Relaxed structures from a DFT study of a vacancy of Ti in TiO2 (P42/mnm)

They can include metastable forms, forms that only their symmetry keeps from distorting, and reference structures, such as a clean host or a free molecule. Many lattices were held, and may come from another functional. Learned potentials proposed many of the starting structures, and made any amorphous part.

A supercell with the defect (96 O and 47 Ti atoms, net moment 2 μB), relaxed in HSE06:
143
Lattice="0 9.1924 8.8595 9.1924 0 -8.8595 0 9.1924 -8.8595" pbc="T T T"
O 7.777 7.787 -14.769
O 8.303 5.496 -13.274
Ti 6.939 6.939 -13.297
O 8.219 10.095 -13.297
O 5.526 8.351 -13.245
O 7.889 12.435 -12.056
O 7.799 7.781 -11.817
Ti 4.376 8.967 -11.803
Ti 9.114 9.32 -11.796
Ti 9.134 13.713 -11.809
O 5.93 11.429 -10.887
O 5.717 12.546 -10.488
O 5.506 8.328 -10.383
O 3.715 10.067 -10.367
O 8.303 5.5 -10.348
Ti 6.946 6.892 -10.328
O 8.321 10.032 -10.346
O 8.284 14.648 -10.349
O 7.802 3.185 -8.884
O 5.996 5.995 -8.882
O 3.161 7.738 -8.874
O 7.766 7.795 -8.859
Ti 4.655 9.23 -8.898
Ti 9.09 9.264 -8.907
O 3.241 12.365 -8.877
Ti 9.089 13.691 -8.896
O 5.989 15.137 -8.857
O 7.816 12.442 -8.715
O 5.899 10.485 -8.629
Ti 6.928 2.26 -7.567
Ti 6.877 11.509 -7.507
O 8.288 0.883 -7.41
O 5.499 3.678 -7.423
O 3.713 5.471 -7.387
O 8.328 5.501 -7.414
Ti 2.389 6.919 -7.394
Ti 6.797 6.866 -7.404
O 5.448 8.217 -7.352
O 0.879 8.304 -7.381
O 3.636 10.03 -7.361
O 8.301 10.089 -7.363
Ti 2.324 11.362 -7.391
O 5.452 12.925 -7.388
O 8.303 14.703 -7.353
Ti 6.86 16.015 -7.37
O 7.84 3.244 -6.005
Ti 4.654 4.521 -6.002
O 6.018 1.431 -5.935
O 3.215 3.173 -5.908
O 1.392 6.004 -5.892
O 6.021 5.95 -5.914
O 3.169 7.785 -5.898
O 7.779 7.794 -5.916
Ti 0.012 9.192 -5.946
Ti 4.647 9.189 -5.877
Ti 9.151 9.15 -5.921
O 1.37 10.602 -5.913
O 5.976 10.577 -5.866
O 3.224 12.353 -5.915
O 7.788 12.391 -5.873
O 5.993 15.192 -5.891
Ti 4.64 13.692 -5.829
Ti 7.065 2.498 -4.612
O 3.678 5.516 -4.508
O 8.337 5.537 -4.476
Ti 2.189 6.992 -4.458
O 0.871 8.317 -4.451
Ti 6.952 11.463 -4.538
O 0.967 12.928 -4.491
Ti 2.254 15.986 -4.46
O 3.771 0.925 -4.376
Ti 2.353 2.311 -4.438
O 0.917 3.698 -4.418
O 5.479 3.681 -4.434
Ti 7 6.84 -4.437
O 5.473 8.275 -4.426
O 3.692 10.059 -4.42
O 8.31 10.074 -4.428
Ti 2.294 11.565 -4.426
O 5.498 12.886 -4.406
O 3.687 14.659 -4.432
Ti 4.451 4.756 -3.131
O 3.228 3.203 -2.951
Ti -0.001 4.582 -3.011
O 6.004 5.943 -2.96
O 1.412 5.991 -2.955
O 3.191 7.765 -2.955
Ti 4.564 9.164 -2.995
O 1.383 10.609 -2.97
O 7.803 12.379 -2.962
O 1.397 15.171 -2.965
O 5.98 15.2 -2.956
O 3.142 16.915 -2.954
O 7.769 7.765 -2.946
O 5.997 10.572 -2.943
O 3.19 12.366 -2.947
Ti 4.646 13.852 -2.929
Ti 6.909 11.452 -1.606
Ti 2.276 2.339 -1.456
O 0.916 3.696 -1.491
O 3.796 5.398 -1.486
Ti 2.179 6.946 -1.499
Ti 6.847 6.901 -1.509
O 0.905 8.289 -1.481
O 5.483 8.263 -1.468
O 3.685 10.069 -1.468
O 8.307 10.071 -1.489
Ti 2.315 11.474 -1.496
O 0.884 12.874 -1.478
O 5.489 12.895 -1.489
O 3.68 14.659 -1.481
O 0.88 17.459 -1.483
Ti 2.156 15.968 -1.403
Ti 4.542 13.73 -0.05
O 1.414 1.404 -0.021
Ti 0.047 4.652 -0.019
O 1.429 5.999 -0.018
O 3.213 7.78 -0.012
O 7.779 7.768 -0.011
Ti 9.133 9.114 -0.026
Ti 4.583 9.179 -0.003
O 1.392 10.594 0.008
O 5.999 10.577 -0.038
O 3.194 12.374 -0.008
O 1.387 15.172 0.037
Ti 4.422 4.736 0.173
O 0.928 3.724 1.45
O 3.659 5.525 1.537
Ti 2.316 7.098 1.498
O 0.896 8.31 1.479
O 5.496 8.295 1.484
O 3.712 10.076 1.477
Ti 2.238 11.436 1.487
O 0.918 12.886 1.508
Ti 0.107 4.641 2.86
O 1.412 6.029 2.915
Ti 0.048 13.816 2.906
O 3.182 7.8 2.985
Ti 4.726 9.294 2.96
O 1.431 10.579 2.974
O 0.88 8.272 4.432
Ti 0.071 9.209 5.883
O 1.423 10.575 5.9
